Relaxed crystal structures

KSnSb (P63mc), relaxed in PBE:
{"group": "P6_3mc", "cell": {"a": 4.433, "c": 13.458}, "sites": [["K", "2a", 0, 0, 0], ["Sn", "2b", "1/3", "2/3", 0.2046], ["Sb", "2b", "2/3", "1/3", 0.3119]]}

KBaSb (P63/mmc), relaxed in PBE:
{"group": "P6_3/mmc", "cell": {"a": 6.054, "c": 7.473}, "sites": [["K", "2a", 0, 0, 0], ["Ba", "2c", "1/3", "2/3", 0.25], ["Sb", "2d", "1/3", "2/3", 0.75]]}

KSrSb (P63/mmc), relaxed in PBE:
{"group": "P6_3/mmc", "cell": {"a": 5.861, "c": 7.238}, "sites": [["K", "2a", 0, 0, 0], ["Sr", "2c", "1/3", "2/3", 0.25], ["Sb", "2d", "1/3", "2/3", 0.75]]}

K2LiInSb2 (P-4m2), relaxed in PBE:
{"group": "P-4m2", "cell": {"a": 4.807, "c": 8.37}, "sites": [["K", "2g", 0, 0.5, 0.3447], ["Li", "1a", 0, 0, 0], ["In", "1b", 0.5, 0.5, 0], ["Sb", "2g", 0, 0.5, 0.7935]]}

K2LiInSb2 (Ibam), relaxed in PBE:
{"group": "Ibam", "cell": {"a": 6.817, "b": 16.429, "c": 7.03}, "sites": [["K", "8j", 0.7446, 0.1711, 0], ["Li", "4b", 0.5, 0, 0.25], ["In", "4a", 0, 0, 0.25], ["Sb", "8j", 0.245, 0.1014, 0]]}
